Relaxed structures from a DFT study of an O vacancy in amorphous In-Zn oxide (In:Zn = 2:1)

They can include metastable forms and reference structures, such as a clean host or a free molecule. Learned potentials proposed many of the starting structures, and made any amorphous part.

A periodic cell (In48O95Zn24, charge +2), relaxed in HSE06:
167
Lattice="13.0532 0 0 0 13.0532 0 0 0 13.0532" pbc="T T T"
Zn 4.685 4.495 0.114
O 9.564 9.048 0.155
In 0.944 12.151 0.317
O 6.61 3.793 0.396
O 1.233 7.034 0.381
Zn 10.243 10.886 0.443
O 4.77 11.476 0.44
O 4.631 6.319 0.487
O 5.221 1.028 0.706
Zn 6.595 10.659 0.698
O 9.317 12.895 0.812
In 11.15 0.846 0.855
O 12.504 4.834 0.87
O 12.004 11.908 0.895
O 2.458 0.451 1.125
In 7.467 5.515 1.059
O 9.419 4.629 1.235
Zn 3.049 7.131 1.283
O 13.027 1.659 1.385
O 3.324 9.053 1.393
O 3.931 3.329 1.626
O 7.729 7.493 1.625
Zn 5.919 2.549 1.754
O 11.01 7.243 1.779
In 4.284 12.755 1.992
Zn 7.985 0.155 2.149
In 0.068 6.803 2.114
Zn 9.517 8.518 2.145
O 7.181 11.424 2.288
In 12.458 3.432 2.383
O 1.149 11.459 2.388
O 10.697 2.188 2.549
Zn 8.951 3.099 2.485
O 10.225 10.398 2.476
Zn 10.291 5.646 2.715
O 2.098 6.08 2.719
In 0.998 0.551 2.828
O 7.441 1.938 2.756
In 12.214 10.757 2.837
O 0.377 8.774 2.93
O 6.537 5.417 3.05
In 2.471 9.914 2.995
In 2.904 4.267 3.141
O 12.108 5.37 3.43
In 6.63 7.54 3.405
O 3.892 11.534 3.572
O 0.98 3.461 3.814
O 8.414 8.741 3.834
In 8.61 10.855 3.818
O 12.26 12.914 3.777
O 9.262 4.446 3.955
O 8.949 12.953 3.968
O 2.438 1.075 4.113
Zn 10.632 0.899 4.181
O 5.242 8.619 4.508
O 5.304 0.9 4.595
Zn 5.221 10.54 4.67
In 7.395 4.823 4.879
O 12.145 10.247 4.919
In 7.263 0.541 5.032
O 2.32 9.48 4.975
O 3.605 3.973 5.08
In 0.137 5.134 5.149
In 0.439 8.641 5.062
O 6.91 11.362 5.081
O 7.135 6.812 5.4
Zn 12.78 12.094 5.438
In 3.554 12.886 5.378
Zn 10.088 3.639 5.536
In 1.794 2.385 5.6
Zn 4.903 2.564 5.557
In 8.699 8.17 5.817
O 10.211 1.775 5.86
O 6.735 3.123 5.974
O 0.748 6.874 5.967
O 9.327 10.292 6.03
O 1.515 12.162 6.228
O 11.614 4.536 6.346
O 4.381 11.314 6.444
O 10.54 7.744 6.517
In 5.404 7.871 6.482
O 1.27 4.131 6.616
O 0.155 1.626 6.657
O 3.464 1.584 6.678
O 8.839 4.825 6.668
In 3.089 5.094 6.918
In 11.23 9.939 6.851
In 2.416 10.276 6.911
O 8 0.038 6.966
In 7.608 10.935 6.98
O 11.624 12.162 7.072
O 4.943 5.989 7.211
O 7.2 8.799 7.244
O 0.374 9.377 7.217
In 10.12 0.56 7.568
In 10.447 5.911 7.596
O 3.946 8.927 7.665
In 12.535 3.22 7.777
In 7.746 3.541 7.794
In 0.501 0.001 7.915
Zn 0.647 7.377 7.984
O 2.268 6.309 8.423
O 3.643 3.785 8.642
In 4.681 11.524 8.579
O 8.77 2.019 8.707
O 2.64 11.497 8.692
O 5.261 0.528 8.794
In 3.607 1.732 8.805
O 6.767 11.261 8.841
O 10.904 4.165 8.891
O 11.991 6.776 8.854
O 11.083 9.72 8.946
In 7.349 0.386 9.007
Zn 5.209 5.117 8.977
Zn 7.598 7.921 8.999
O 11.64 1.347 9.126
O 9.092 6.678 9.175
Zn 0.042 9.91 9.213
O 1.681 1.125 9.346
O 6.726 4.122 9.446
In 3.468 7.874 9.373
O 9.317 12.562 9.406
O 0.619 3.774 9.451
O 1.38 8.605 9.616
O 0.091 11.795 9.579
O 5.841 8.143 9.885
Zn 9.645 10.709 9.902
In 2.429 4.81 10.071
In 10.634 7.981 10.066
In 10.197 2.671 10.258
In 12.186 5.228 10.279
O 8.564 9.159 10.279
O 4.179 5.995 10.364
In 2.052 12.322 10.516
In 11.645 12.79 10.638
In 6.599 10.016 10.667
O 4.717 11.049 10.718
Zn 8.698 5.642 10.837
In 0.495 2.314 10.96
O 7.077 1.047 11.089
O 0.947 5.921 11.071
O 3.544 0.597 11.29
O 8.796 3.77 11.34
In 6.768 3.158 11.388
O 11.813 3.51 11.513
O 3.332 8.264 11.507
O 12.102 8.513 11.542
O 10.592 6.187 11.572
In 1.086 7.999 11.581
O 10.363 11.45 11.582
O 0.355 0.387 11.737
O 4.68 3.247 11.679
O 10.48 1.165 11.808
In 5.302 7.174 11.764
In 8.775 12.934 11.833
In 5.392 12.829 11.867
O 7.2 11.588 12.019
O 1.927 3.431 12.051
O 7.356 6.428 12.072
O 1.875 10.893 12.069
O 6.136 9.09 12.59
In 3.733 9.978 12.558
Zn 10.731 4.564 12.847
Zn 0.999 5.039 12.825
Zn 7.925 8.213 12.775
In 3.355 2.015 12.883
Zn 11.006 7.719 12.922

A periodic cell (In48O95Zn24, charge +2), relaxed in r2SCAN:
167
Lattice="13.0532 0 0 0 13.0532 0 0 0 13.0532" pbc="T T T"
Zn 1.118 4.957 0.043
Zn 4.742 4.47 0.117
O 9.797 8.894 0.181
O 0.143 7.73 0.33
In 0.943 12.175 0.307
O 6.643 3.729 0.373
Zn 10.239 10.807 0.411
O 4.752 11.463 0.435
O 4.911 6.298 0.482
O 5.248 1.02 0.608
Zn 6.569 10.61 0.698
In 11.08 0.713 0.811
O 11.992 11.817 0.839
O 9.233 12.696 0.788
In 7.462 5.496 1.047
O 2.47 0.517 1.071
O 12.526 4.939 1.078
O 9.419 4.604 1.233
Zn 3.355 7.157 1.177
O 12.995 1.559 1.295
O 3.317 9.012 1.363
O 4.008 3.278 1.581
O 7.847 7.472 1.605
Zn 5.921 2.498 1.742
O 2.108 5.77 1.705
In 4.262 12.824 1.959
Zn 7.947 13.052 2.149
In 0.048 6.927 2.213
Zn 9.641 8.417 2.23
In 12.347 3.26 2.303
O 10.544 2.006 2.387
Zn 8.866 3.006 2.39
O 7.016 11.259 2.4
O 1.216 11.558 2.363
O 11.017 7.116 2.526
O 10.228 10.364 2.463
O 7.387 1.787 2.739
In 1.027 0.604 2.822
O 0.457 9.005 2.847
In 12.246 10.772 2.786
Zn 10.158 5.495 2.905
In 2.89 4.264 3.006
O 6.374 5.453 2.99
In 2.482 9.94 2.997
In 6.656 7.553 3.327
O 3.94 11.517 3.503
O 1.042 3.422 3.658
O 12.257 12.949 3.733
O 11.48 4.333 3.818
O 8.913 4.294 3.888
O 8.413 8.735 3.857
In 8.741 10.827 3.915
O 8.976 12.925 3.917
Zn 5.611 10.612 3.991
Zn 10.616 0.923 4.122
O 2.503 1.049 4.104
O 0.673 6.651 4.26
O 5.266 8.726 4.324
O 5.296 0.891 4.514
In 7.193 4.82 4.865
O 12.132 10.254 4.902
In 7.303 0.646 4.98
O 3.597 4.001 4.981
In 13.034 4.927 5.022
In 0.431 8.589 4.963
O 2.376 9.334 4.965
O 6.951 11.441 5.051
Zn 10.15 3.71 5.351
O 7.04 6.833 5.367
Zn 12.75 12.113 5.385
In 3.63 12.818 5.357
Zn 4.862 2.542 5.488
In 1.839 2.412 5.554
O 10.174 1.82 5.783
In 8.689 8.113 5.825
O 6.697 3.051 5.95
O 9.32 10.28 6.041
O 1.508 12.084 6.131
In 5.348 7.979 6.346
O 1.259 4.22 6.533
O 11.623 4.552 6.488
O 10.542 7.707 6.542
O 4.399 11.306 6.508
O 8.837 4.875 6.592
O 3.482 1.593 6.66
O 0.218 1.667 6.669
In 11.264 9.897 6.808
O 8.014 0.069 6.936
In 3.077 5.105 6.935
In 2.431 10.234 6.869
O 0.394 9.04 7.049
In 7.548 10.951 6.95
O 11.664 12.205 7.045
O 4.906 6.053 7.161
O 7.164 8.809 7.218
In 10.145 0.603 7.501
In 10.44 5.877 7.649
O 3.934 8.909 7.646
In 7.815 3.535 7.722
In 12.565 3.233 7.862
In 0.592 13.011 7.858
Zn 0.646 7.524 8.29
O 2.2 6.352 8.441
O 3.612 3.824 8.64
O 2.572 11.593 8.629
In 4.654 11.567 8.573
O 8.842 2.04 8.686
O 5.269 0.556 8.814
In 3.603 1.753 8.804
O 11.009 9.753 8.847
Zn 5.235 5.113 8.886
O 12.007 6.792 8.921
Zn 7.561 7.909 8.943
O 6.79 11.302 8.862
In 7.371 0.434 8.963
O 10.934 4.237 9.021
O 11.704 1.462 9.185
O 9.041 6.659 9.172
O 1.65 1.172 9.334
O 6.684 4.033 9.347
In 3.518 7.868 9.379
O 9.389 12.609 9.376
O 0.657 3.874 9.523
O 0.045 11.792 9.547
Zn 12.89 9.899 9.636
O 1.485 8.762 9.656
O 5.823 8.17 9.848
Zn 9.6 10.738 9.806
In 10.538 8.01 10.007
In 2.498 4.797 10.217
O 8.563 9.156 10.24
In 10.217 2.716 10.312
O 4.253 6.005 10.32
In 12.28 5.298 10.409
In 2.001 12.332 10.498
In 6.612 10.023 10.646
In 11.585 12.796 10.575
O 4.678 11.001 10.694
Zn 8.803 5.644 10.864
In 0.448 2.312 10.961
O 7.08 1.042 11.054
O 12.158 8.799 11.129
O 3.542 0.598 11.222
In 6.757 3.162 11.329
O 8.766 3.79 11.321
O 1.091 5.962 11.362
O 10.319 11.402 11.54
O 4.644 3.318 11.606
O 11.832 3.566 11.64
O 10.699 6.299 11.621
In 1.132 8.114 11.629
O 3.35 8.166 11.622
O 0.333 0.358 11.709
In 5.439 7.155 11.712
O 10.444 1.143 11.816
In 5.384 12.82 11.826
In 8.743 12.899 11.803
O 7.458 6.433 12.046
O 1.838 10.855 12.044
O 7.159 11.567 12.033
O 1.908 3.405 12.078
In 3.721 9.99 12.518
O 6.255 9.049 12.574
In 3.368 2.02 12.823
Zn 11.387 7.932 12.795
Zn 8.082 8.192 12.785
Zn 10.82 4.708 12.967

A periodic cell (In48O95Zn24, charge +2), relaxed in HSE06:
167
Lattice="13.0532 0 0 0 13.0532 0 0 0 13.0532" pbc="T T T"
Zn 4.76 4.474 0.129
Zn 1.122 4.959 0.052
O 9.809 8.899 0.178
O 0.156 7.701 0.32
In 0.923 12.218 0.299
O 6.659 3.74 0.374
Zn 10.252 10.81 0.399
O 4.748 11.442 0.408
O 4.885 6.313 0.452
O 5.227 0.994 0.607
Zn 6.564 10.611 0.678
In 11.066 0.714 0.807
O 11.993 11.834 0.847
O 9.236 12.691 0.761
O 2.449 0.539 1.061
O 12.53 4.901 1.085
In 7.488 5.492 1.053
O 9.423 4.584 1.239
Zn 3.351 7.169 1.181
O 12.981 1.535 1.329
O 3.292 9.031 1.352
O 4.008 3.278 1.576
O 7.863 7.462 1.613
Zn 5.939 2.473 1.705
O 2.112 5.771 1.724
In 4.204 12.787 1.896
Zn 7.962 13.02 2.141
In 0.046 6.945 2.213
Zn 9.664 8.411 2.225
In 12.353 3.242 2.318
O 1.218 11.567 2.342
O 10.55 1.986 2.392
Zn 8.868 2.985 2.417
O 7.032 11.221 2.398
O 11.025 7.09 2.493
O 10.242 10.36 2.473
O 7.39 1.751 2.716
In 1.019 0.585 2.84
O 0.45 9.023 2.844
In 12.246 10.784 2.792
Zn 10.182 5.462 2.901
In 2.887 4.247 2.996
O 6.422 5.465 2.993
In 2.469 9.959 2.979
In 6.691 7.542 3.339
O 3.952 11.538 3.482
O 1.047 3.42 3.657
O 11.496 4.308 3.831
O 12.266 12.921 3.751
O 8.926 4.276 3.911
O 8.443 8.711 3.87
Zn 5.619 10.594 3.942
In 8.753 10.791 3.918
O 8.972 12.884 3.923
Zn 10.612 0.897 4.129
O 2.478 1.033 4.129
O 0.629 6.67 4.258
O 5.296 8.706 4.32
O 5.327 0.904 4.604
In 7.218 4.833 4.87
O 2.367 9.385 4.946
O 12.126 10.239 4.909
In 7.293 0.529 4.983
O 3.588 4.008 4.962
In 13.04 4.932 5.016
In 0.447 8.607 4.954
O 6.953 11.384 5.058
Zn 10.161 3.694 5.378
O 7.057 6.831 5.381
Zn 12.747 12.087 5.41
In 3.642 12.838 5.359
Zn 4.875 2.571 5.522
In 1.841 2.425 5.554
O 10.204 1.8 5.794
In 8.687 8.11 5.84
O 6.641 3.189 6.024
O 9.318 10.267 6.054
O 1.494 12.089 6.178
In 5.351 7.974 6.341
O 1.275 4.241 6.508
O 11.648 4.569 6.495
O 4.372 11.338 6.526
O 8.869 4.867 6.619
O 10.523 7.707 6.566
O 3.468 1.611 6.658
O 0.24 1.693 6.694
In 11.263 9.877 6.806
O 8.011 0.046 6.934
In 3.081 5.111 6.927
In 2.441 10.251 6.867
O 0.4 9.026 7.03
In 7.553 10.929 6.961
O 11.649 12.208 7.059
O 4.883 6.071 7.161
O 7.159 8.8 7.216
In 10.133 0.606 7.512
O 3.911 8.883 7.615
In 10.448 5.875 7.652
In 7.8 3.577 7.751
In 12.561 3.241 7.86
In 0.561 13.028 7.866
Zn 0.639 7.524 8.281
O 2.198 6.348 8.438
O 3.6 3.832 8.64
In 4.648 11.6 8.583
O 8.805 2.048 8.672
O 2.584 11.555 8.664
O 5.258 0.581 8.814
In 3.59 1.767 8.778
O 11.027 9.751 8.842
O 6.765 11.305 8.843
Zn 5.216 5.127 8.895
O 12.005 6.777 8.926
In 7.359 0.436 8.954
O 10.938 4.224 9.015
Zn 7.567 7.921 8.951
O 11.657 1.445 9.154
O 9.056 6.671 9.183
O 1.658 1.171 9.331
O 6.69 4.088 9.375
In 3.51 7.881 9.366
O 9.347 12.616 9.383
O 0.649 3.866 9.519
O 0.046 11.815 9.559
O 1.47 8.747 9.66
Zn 12.897 9.917 9.656
Zn 9.627 10.748 9.805
O 5.82 8.177 9.854
In 10.547 8.012 9.986
In 2.472 4.836 10.175
O 8.565 9.178 10.219
In 10.209 2.709 10.296
O 4.227 6.028 10.321
In 12.258 5.284 10.404
In 2.004 12.357 10.49
In 6.612 10.029 10.641
In 11.595 12.828 10.58
O 4.694 11.009 10.694
Zn 8.798 5.646 10.871
O 7.078 1.042 11.048
In 0.47 2.34 10.981
O 12.153 8.779 11.123
O 3.544 0.591 11.239
In 6.765 3.161 11.329
O 8.767 3.78 11.298
O 1.067 5.941 11.351
O 10.345 11.429 11.525
O 4.675 3.306 11.624
O 11.832 3.553 11.62
O 10.704 6.282 11.623
In 1.117 8.071 11.609
O 3.33 8.192 11.604
O 0.323 0.397 11.703
In 5.438 7.17 11.707
O 10.436 1.15 11.814
In 5.388 12.82 11.814
In 8.747 12.898 11.779
O 1.836 10.921 12.047
O 7.162 11.578 12.017
O 1.926 3.412 12.077
O 7.451 6.427 12.057
In 3.681 10.005 12.495
O 6.284 9.046 12.556
In 3.385 2.029 12.811
Zn 11.388 7.911 12.786
Zn 8.088 8.182 12.798
Zn 10.832 4.699 12.972

A periodic cell (In48O95Zn24, charge +2), relaxed in r2SCAN:
167
Lattice="13.0532 0 0 0 13.0532 0 0 0 13.0532" pbc="T T T"
Zn 4.686 4.432 0.048
O 9.683 9.044 0.107
O 6.614 3.768 0.343
In 0.966 12.055 0.331
O 0.138 7.911 0.363
Zn 10.258 10.899 0.446
O 4.85 6.248 0.482
O 4.778 11.441 0.482
O 5.265 1.004 0.693
Zn 6.612 10.616 0.705
O 9.328 12.861 0.822
In 11.172 0.831 0.85
O 12.498 4.886 0.868
O 12.011 11.878 0.897
In 7.429 5.533 1.014
O 2.485 0.369 1.17
O 9.387 4.622 1.22
Zn 3.285 7.104 1.17
O 13.043 1.684 1.374
O 3.31 8.957 1.388
O 3.971 3.275 1.582
O 7.693 7.537 1.569
Zn 5.933 2.548 1.733
O 2.012 5.74 1.752
O 10.865 7.211 1.885
Zn 7.987 0.157 2.136
In 12.976 6.803 2.075
Zn 9.477 8.515 2.125
In 4.396 12.763 2.076
O 7.146 11.443 2.281
Zn 8.935 3.093 2.431
In 12.399 3.439 2.368
O 1.141 11.368 2.405
O 10.669 2.167 2.535
O 10.218 10.383 2.482
In 0.988 0.51 2.808
O 7.433 1.937 2.763
Zn 10.186 5.669 2.777
In 12.228 10.649 2.857
In 2.841 4.217 3.02
O 6.517 5.417 3.017
In 2.494 9.853 3.03
O 0.481 8.63 3.052
O 12.055 5.342 3.443
In 6.618 7.552 3.376
O 3.877 11.483 3.584
O 0.967 3.479 3.777
O 8.371 8.752 3.823
In 8.602 10.871 3.825
O 12.239 12.88 3.75
O 9.237 4.41 3.943
O 8.936 12.975 3.952
O 2.399 1.074 4.118
Zn 10.63 0.879 4.162
O 5.236 0.889 4.423
O 5.201 8.625 4.463
Zn 5.224 10.54 4.693
In 7.365 4.806 4.85
O 12.262 10.178 4.936
In 7.233 0.646 4.987
O 3.527 4.002 4.978
O 2.429 9.457 5.036
In 0.106 5.062 5.144
In 0.606 8.479 5.137
O 6.893 11.404 5.065
Zn 4.832 2.579 5.424
O 7.106 6.804 5.395
Zn 12.783 12.082 5.406
In 3.521 12.858 5.362
Zn 10.08 3.627 5.519
O 1.442 6.576 5.453
In 1.799 2.403 5.613
O 10.212 1.77 5.832
In 8.709 8.152 5.798
O 6.724 3.002 5.861
O 9.344 10.284 5.983
O 1.508 12.12 6.206
O 11.588 4.529 6.362
O 4.4 11.319 6.449
O 10.566 7.678 6.481
In 5.38 7.909 6.455
O 3.502 1.586 6.636
O 8.802 4.793 6.642
O 0.151 1.618 6.668
O 1.211 4.097 6.685
In 2.86 5.38 6.76
In 11.278 9.898 6.797
O 7.979 0.082 6.937
In 2.392 10.259 6.971
In 7.628 10.968 6.954
O 11.65 12.156 7.048
O 4.806 6.034 7.132
O 7.198 8.818 7.221
O 0.405 9.128 7.166
In 10.139 0.559 7.547
In 10.434 5.871 7.62
In 7.715 3.46 7.727
O 3.971 8.976 7.718
In 12.558 3.221 7.842
In 0.525 13.031 7.912
Zn 0.627 7.55 8.336
O 2.177 6.394 8.515
O 3.531 3.838 8.589
In 4.679 11.535 8.57
O 8.814 2.022 8.695
O 2.619 11.592 8.657
O 5.242 0.544 8.828
In 3.599 1.79 8.777
Zn 5.118 5.053 8.814
O 10.967 9.732 8.835
O 6.785 11.28 8.841
O 10.943 4.212 8.946
O 11.989 6.774 8.903
In 7.348 0.407 8.993
Zn 7.561 7.913 8.954
O 9.035 6.652 9.139
O 11.682 1.394 9.154
O 6.58 3.982 9.321
O 1.668 1.153 9.365
In 3.51 7.894 9.428
O 9.341 12.578 9.372
O 0.623 3.853 9.547
Zn 12.84 9.888 9.643
O 0.062 11.779 9.587
O 1.474 8.795 9.7
O 5.824 8.163 9.854
Zn 9.609 10.727 9.858
In 10.519 7.991 10.024
In 2.45 4.838 10.129
In 10.208 2.707 10.273
O 4.249 5.981 10.321
O 8.547 9.143 10.265
In 12.262 5.292 10.405
In 2.029 12.302 10.526
In 11.625 12.806 10.638
In 6.606 10.027 10.65
O 4.691 11.003 10.713
Zn 8.774 5.651 10.838
In 0.473 2.299 10.985
O 7.078 1.035 11.079
O 12.102 8.791 11.142
O 3.523 0.522 11.336
In 6.729 3.149 11.314
O 8.742 3.793 11.271
O 1.071 5.969 11.369
O 4.63 3.201 11.622
O 11.793 3.539 11.574
O 10.659 6.294 11.595
O 3.349 8.147 11.646
O 10.333 11.441 11.56
In 5.406 7.134 11.716
In 1.098 8.147 11.653
O 0.36 0.346 11.77
O 10.472 1.178 11.816
In 8.766 12.94 11.841
In 5.395 12.806 11.883
O 7.442 6.458 12.026
O 1.861 10.783 12.05
O 7.198 11.572 12.031
O 1.924 3.346 12.112
O 6.174 9.071 12.572
In 3.776 9.955 12.555
Zn 8.03 8.239 12.723
In 3.339 1.936 12.909
Zn 10.754 4.676 12.898
Zn 11.291 7.942 12.891
Zn 1.155 4.887 13.046

A periodic cell (In48O95Zn24, charge +2), relaxed in HSE06:
167
Lattice="13.0532 0 0 0 13.0532 0 0 0 13.0532" pbc="T T T"
Zn 4.698 4.435 0.071
O 9.694 9.041 0.107
O 6.625 3.783 0.349
O 0.157 7.846 0.344
In 0.938 12.091 0.318
O 4.818 6.266 0.447
Zn 10.262 10.9 0.433
O 4.777 11.419 0.453
O 5.234 0.975 0.694
Zn 6.611 10.616 0.69
In 11.156 0.831 0.845
O 9.328 12.86 0.796
O 12.499 4.851 0.875
O 12.006 11.895 0.898
In 7.444 5.538 1.025
O 2.45 0.382 1.154
O 9.385 4.615 1.228
Zn 3.276 7.117 1.178
O 13.023 1.655 1.398
O 3.282 8.979 1.375
O 3.965 3.268 1.582
O 7.704 7.537 1.58
Zn 5.947 2.518 1.699
O 2.014 5.735 1.767
O 10.88 7.191 1.886
In 4.305 12.721 1.998
Zn 7.997 0.121 2.134
In 12.978 6.797 2.079
Zn 9.505 8.508 2.119
O 7.194 11.39 2.275
In 12.403 3.42 2.37
O 1.127 11.377 2.389
O 10.673 2.157 2.536
Zn 8.932 3.082 2.451
O 10.237 10.377 2.488
O 7.438 1.902 2.729
In 0.974 0.501 2.822
Zn 10.202 5.64 2.778
In 12.223 10.677 2.874
In 2.834 4.201 3.01
O 6.555 5.444 3.03
O 0.479 8.627 3.048
In 2.47 9.867 3.01
O 12.075 5.329 3.435
In 6.655 7.555 3.394
O 3.877 11.508 3.565
O 0.965 3.467 3.77
O 8.413 8.726 3.839
In 8.612 10.835 3.821
O 12.244 12.865 3.771
O 9.237 4.394 3.964
O 8.932 12.935 3.964
O 2.376 1.057 4.135
Zn 10.621 0.867 4.17
O 5.267 0.91 4.548
O 5.234 8.614 4.474
Zn 5.196 10.533 4.691
In 7.381 4.827 4.866
O 12.264 10.172 4.939
In 7.221 0.521 5
O 3.511 4.009 4.96
O 2.425 9.495 5.011
In 0.109 5.055 5.133
In 0.626 8.493 5.123
O 6.9 11.347 5.074
O 1.423 6.582 5.428
O 7.13 6.81 5.411
Zn 12.791 12.066 5.43
In 3.533 12.884 5.374
Zn 4.849 2.617 5.487
In 1.803 2.413 5.612
Zn 10.08 3.619 5.553
O 10.231 1.758 5.845
In 8.719 8.149 5.816
O 6.681 3.148 5.941
O 9.349 10.27 6.006
O 1.506 12.13 6.249
O 11.607 4.54 6.364
O 4.383 11.334 6.45
O 10.564 7.679 6.502
In 5.391 7.901 6.456
O 3.478 1.602 6.646
O 0.17 1.642 6.69
O 1.226 4.114 6.668
O 8.835 4.804 6.671
In 2.85 5.419 6.712
In 11.287 9.891 6.8
O 7.98 0.052 6.938
In 2.402 10.271 6.964
In 7.637 10.942 6.968
O 4.785 6.04 7.114
O 0.422 9.124 7.141
O 11.64 12.158 7.058
O 7.201 8.806 7.224
In 10.127 0.56 7.554
In 10.447 5.874 7.626
O 3.951 8.945 7.687
In 12.569 3.239 7.834
In 7.711 3.52 7.764
In 0.494 13.048 7.919
Zn 0.616 7.556 8.321
O 2.173 6.402 8.482
O 3.533 3.826 8.616
In 4.68 11.562 8.572
O 8.78 2.032 8.681
O 2.64 11.543 8.687
O 5.237 0.561 8.814
In 3.586 1.791 8.768
Zn 5.096 5.062 8.812
O 10.988 9.726 8.834
O 6.766 11.28 8.825
O 10.953 4.199 8.936
O 11.991 6.761 8.912
In 7.34 0.411 8.982
Zn 7.572 7.923 8.966
O 11.647 1.377 9.138
O 9.054 6.664 9.152
O 1.672 1.143 9.362
O 6.601 4.065 9.357
In 3.5 7.908 9.412
O 9.309 12.583 9.368
O 0.62 3.843 9.542
O 0.063 11.799 9.595
O 1.453 8.774 9.705
Zn 12.844 9.906 9.675
O 5.825 8.172 9.856
Zn 9.631 10.735 9.853
In 10.53 7.992 10.015
In 2.428 4.873 10.072
In 10.203 2.703 10.258
O 4.219 6.013 10.305
O 8.551 9.165 10.251
In 12.245 5.274 10.399
In 2.032 12.322 10.515
In 6.608 10.032 10.648
In 11.632 12.834 10.642
O 4.71 11.014 10.71
Zn 8.766 5.652 10.847
In 0.486 2.319 10.998
O 7.075 1.04 11.07
O 12.097 8.774 11.147
O 3.53 0.517 11.342
In 6.737 3.157 11.316
O 8.747 3.784 11.255
O 1.06 5.939 11.346
O 10.349 11.467 11.543
O 4.658 3.195 11.646
O 11.793 3.529 11.555
O 10.665 6.279 11.591
In 1.084 8.092 11.63
O 3.333 8.173 11.62
In 5.401 7.146 11.703
O 0.347 0.376 11.76
O 10.462 1.186 11.812
In 8.767 12.943 11.821
In 5.399 12.805 11.867
O 7.431 6.453 12.037
O 7.199 11.586 12.016
O 1.923 3.329 12.133
O 1.864 10.846 12.051
In 3.743 9.967 12.528
O 6.195 9.068 12.553
Zn 8.031 8.231 12.735
In 3.353 1.946 12.891
Zn 10.758 4.671 12.9
Zn 11.294 7.916 12.891
Zn 1.153 4.882 13.045

A periodic cell (In48O95Zn24), relaxed in r2SCAN:
167
Lattice="13.0532 0 0 0 13.0532 0 0 0 13.0532" pbc="T T T"
O 9.83 8.934 0.218
Zn 4.488 4.56 0.323
O 0.148 7.774 0.316
O 6.552 3.743 0.353
In 0.965 12.107 0.375
O 5.188 6.351 0.546
Zn 10.22 10.868 0.484
O 4.761 11.442 0.57
O 5.246 0.997 0.697
In 11.087 0.772 0.832
Zn 6.593 10.618 0.757
O 9.255 12.794 0.791
O 11.976 11.833 0.873
O 12.528 4.972 1.043
O 2.631 5.45 0.994
In 7.353 5.536 1.032
Zn 3.418 7.193 0.957
O 2.494 0.436 1.19
O 12.934 1.628 1.21
O 9.39 4.661 1.212
O 3.28 8.982 1.471
O 3.973 3.188 1.722
O 7.855 7.486 1.657
Zn 5.866 2.543 1.781
Zn 7.96 0.149 2.129
In 0.004 6.936 2.171
In 4.352 12.803 2.176
Zn 9.618 8.456 2.265
O 7.118 11.445 2.327
Zn 8.874 3.082 2.385
In 12.347 3.334 2.358
O 1.146 11.517 2.433
O 10.553 2.078 2.454
O 10.198 10.404 2.523
O 11.007 7.169 2.557
In 0.987 0.728 2.775
O 7.381 1.904 2.761
In 2.665 4.39 2.918
Zn 10.185 5.525 2.897
In 12.219 10.779 2.872
O 6.425 5.441 3.049
O 0.39 8.911 2.984
In 2.383 9.877 3.102
O 1.099 2.973 3.369
In 6.624 7.557 3.377
O 1.328 5.937 3.47
O 3.832 11.42 3.628
O 12.239 12.978 3.773
O 9.022 4.324 3.926
O 11.668 4.559 3.868
O 8.34 8.799 3.868
In 8.581 10.899 3.852
O 8.91 12.995 3.973
O 2.362 0.889 4.221
Zn 10.594 0.933 4.158
O 5.183 0.824 4.331
O 5.19 8.609 4.491
Zn 5.21 10.526 4.689
In 7.197 0.71 4.949
O 3.503 3.981 4.908
In 7.275 4.802 4.893
O 12.191 10.284 4.993
In 12.993 5.669 5.129
In 0.295 8.443 5.132
O 2.206 9.314 5.112
O 6.849 11.436 5.084
Zn 4.778 2.543 5.255
Zn 10.318 3.757 5.315
In 1.735 2.493 5.417
O 7.109 6.824 5.395
Zn 12.818 12.157 5.41
In 3.478 12.822 5.462
O 10.18 1.887 5.803
O 6.676 2.92 5.828
In 8.687 8.19 5.82
O 9.3 10.363 6.012
O 1.168 4.348 6.338
O 1.448 12.137 6.362
O 11.598 4.748 6.459
In 5.401 7.862 6.465
O 4.353 11.27 6.461
O 3.463 1.666 6.567
O 0.204 1.786 6.703
O 8.752 4.813 6.651
O 10.467 7.77 6.657
In 3.064 5.058 6.849
In 11.218 10.014 6.845
O 7.909 0.134 6.943
In 2.314 10.216 6.998
In 7.567 10.997 6.966
O 11.573 12.298 7.047
O 4.983 5.908 7.126
O 7.189 8.828 7.254
O 0.307 9.284 7.356
In 10.025 0.617 7.47
In 7.742 3.398 7.675
In 12.678 3.471 7.747
In 10.349 5.879 7.678
O 4.076 9.014 7.737
In 0.381 0.108 7.959
O 2.287 6.551 8.057
Zn 0.651 7.5 8.229
O 3.533 3.798 8.626
In 4.677 11.342 8.604
In 3.611 1.712 8.662
O 8.87 2.015 8.693
O 5.192 0.419 8.758
O 2.653 11.405 8.756
Zn 5.194 5.014 8.852
O 12.027 6.773 8.896
O 10.935 9.816 8.872
O 6.786 11.248 8.884
In 7.278 0.429 9.014
O 10.994 4.202 8.985
Zn 7.598 7.948 8.981
O 9.049 6.666 9.211
O 1.724 1.102 9.335
O 6.47 3.7 9.259
In 3.533 7.792 9.333
O 11.857 1.379 9.367
O 9.256 12.609 9.411
O 0.74 3.87 9.502
Zn 12.983 9.841 9.454
O 0.071 11.753 9.559
O 1.603 8.645 9.694
O 5.846 8.164 9.882
Zn 9.552 10.76 9.855
In 10.585 8.029 9.966
In 10.238 2.716 10.303
O 4.256 5.992 10.275
O 8.572 9.144 10.312
In 12.356 5.286 10.382
In 2.695 4.506 10.491
In 2.042 12.296 10.53
In 6.636 10.02 10.729
In 11.649 12.705 10.705
O 4.705 10.95 10.806
In 0.379 2.224 10.854
Zn 8.888 5.653 10.924
O 12.239 8.801 11.047
O 6.995 1.073 11.086
O 8.681 3.781 11.197
O 1.177 5.9 11.299
O 3.541 0.561 11.352
In 6.641 3.192 11.356
O 11.814 3.598 11.617
O 10.754 6.325 11.601
In 1.187 8.052 11.632
O 10.281 11.407 11.586
O 0.394 0.283 11.749
O 4.446 3.483 11.671
In 5.493 7.133 11.706
O 10.444 1.161 11.812
O 3.4 8.069 11.844
In 8.73 12.959 11.799
O 7.532 6.468 12.034
In 5.36 12.784 11.953
O 1.796 3.217 12.084
O 1.866 10.809 12.091
O 7.18 11.6 12.068
O 6.302 9.058 12.638
In 3.734 9.972 12.633
Zn 11.414 8.032 12.731
Zn 8.121 8.203 12.829
In 3.322 1.965 12.956
Zn 10.836 4.748 12.969
Zn 1.072 4.862 13.016
